Relaxed crystal structures

ScB3O6 (C2), relaxed in r2SCAN:
{"group": "C2", "cell": {"a": 6.078, "b": 5.854, "c": 6.479, "beta": 94.95}, "sites": [["Sc", "2a", 0, 0, 0], ["B", "2b", 0, 0.8787, 0.5], ["B", "4c", 0.2181, 0.1877, 0.7052], ["O", "4c", 0.0531, 0.0212, 0.6874], ["O", "4c", 0.1869, 0.7414, 0.4657], ["O", "4c", 0.2458, 0.7659, 0.0943]]}

Sc2TiO5 (Amm2), relaxed in r2SCAN:
{"group": "Amm2", "cell": {"a": 10.266, "b": 3.841, "c": 10.133}, "sites": [["Sc", "2a", 0, 0, 0.194], ["Sc", "2b", 0.5, 0, 0.8044], ["Ti", "4c", 0.3097, 0, 0.1306], ["Sc", "4c", 0.1891, 0, 0.8601], ["O", "2b", 0.5, 0, 0.227], ["O", "2a", 0, 0, 0.7705], ["O", "4c", 0.1419, 0, 0.052], ["O", "4c", 0.3688, 0, 0.9606], ["O", "4c", 0.1883, 0, 0.298], ["O", "4c", 0.3245, 0, 0.6828]]}

Sc2GeO5 (Amm2), relaxed in r2SCAN:
{"group": "Amm2", "cell": {"a": 10.194, "b": 3.784, "c": 10.079}, "sites": [["Sc", "2a", 0, 0, 0.194], ["Sc", "2b", 0.5, 0, 0.8183], ["Ge", "4c", 0.3119, 0, 0.138], ["Sc", "4c", 0.1925, 0, 0.8666], ["O", "2b", 0.5, 0, 0.2292], ["O", "2a", 0, 0, 0.7808], ["O", "4c", 0.1432, 0, 0.0588], ["O", "4c", 0.3697, 0, 0.9692], ["O", "4c", 0.2045, 0, 0.2976], ["O", "4c", 0.3256, 0, 0.6855]]}

Sc2SnO5 (Amm2), relaxed in r2SCAN:
{"group": "Amm2", "cell": {"a": 10.424, "b": 3.933, "c": 10.396}, "sites": [["Sc", "2a", 0, 0, 0.194], ["Sc", "2b", 0.5, 0, 0.8212], ["Sn", "4c", 0.3118, 0, 0.1409], ["Sc", "4c", 0.1832, 0, 0.8662], ["O", "2b", 0.5, 0, 0.2367], ["O", "2a", 0, 0, 0.7719], ["O", "4c", 0.1351, 0, 0.053], ["O", "4c", 0.366, 0, 0.9573], ["O", "4c", 0.1866, 0, 0.3033], ["O", "4c", 0.3256, 0, 0.6961]]}

ZnScGaO4 (P2/m), relaxed in r2SCAN:
{"group": "P2/m", "cell": {"a": 5.67, "b": 3.25, "c": 8.818, "beta": 103.02}, "sites": [["Sc", "1a", 0, 0, 0], ["Sc", "1e", 0.5, 0.5, 0], ["Ga", "2m", 0.2127, 0, 0.6486], ["Zn", "2n", 0.7191, 0.5, 0.6587], ["O", "2m", 0.2912, 0, 0.8753], ["O", "2n", 0.7918, 0.5, 0.8889], ["O", "2m", 0.1229, 0, 0.391], ["O", "2n", 0.6362, 0.5, 0.3759]]}
